Relaxed crystal structures

RbPtF3 (Pm-3m), relaxed in r2SCAN:
{"group": "Pm-3m", "cell": {"a": 4.371}, "sites": [["Rb", "1a", 0, 0, 0], ["Pt", "1b", 0.5, 0.5, 0.5], ["F", "3c", 0, 0.5, 0.5]]}

KPdF3 (Pm-3m), relaxed in HSE06:
{"group": "Pm-3m", "cell": {"a": 4.291}, "sites": [["K", "1a", 0, 0, 0], ["Pd", "1b", 0.5, 0.5, 0.5], ["F", "3c", 0, 0.5, 0.5]]}

KVF3 (Pm-3m), relaxed in r2SCAN:
{"group": "Pm-3m", "cell": {"a": 4.127}, "sites": [["K", "1a", 0, 0, 0], ["V", "1b", 0.5, 0.5, 0.5], ["F", "3c", 0, 0.5, 0.5]]}

AgPdF3 (Pm-3m), relaxed in r2SCAN:
{"group": "Pm-3m", "cell": {"a": 4.209}, "sites": [["Ag", "1a", 0, 0, 0], ["Pd", "1b", 0.5, 0.5, 0.5], ["F", "3c", 0, 0.5, 0.5]]}

AgPdF3 (R-3c), relaxed in r2SCAN:
{"group": "R-3c", "cell": {"a": 5.993, "c": 13.398}, "sites": [["Ag", "6a", 0, 0, 0.25], ["Pd", "6b", 0, 0, 0], ["F", "18e", 0.6068, 0, 0.25]]}

KPdF3 (I4/mcm), relaxed in r2SCAN:
{"group": "I4/mcm", "cell": {"a": 5.95, "c": 8.605}, "sites": [["K", "4b", 0, 0.5, 0.25], ["Pd", "4c", 0, 0, 0], ["F", "4a", 0, 0, 0.25], ["F", "8h", 0.2006, 0.7006, 0]]}

RbRhF3 (Pm-3m), relaxed in r2SCAN:
{"group": "Pm-3m", "cell": {"a": 4.246}, "sites": [["Rb", "1a", 0, 0, 0], ["Rh", "1b", 0.5, 0.5, 0.5], ["F", "3c", 0, 0.5, 0.5]]}
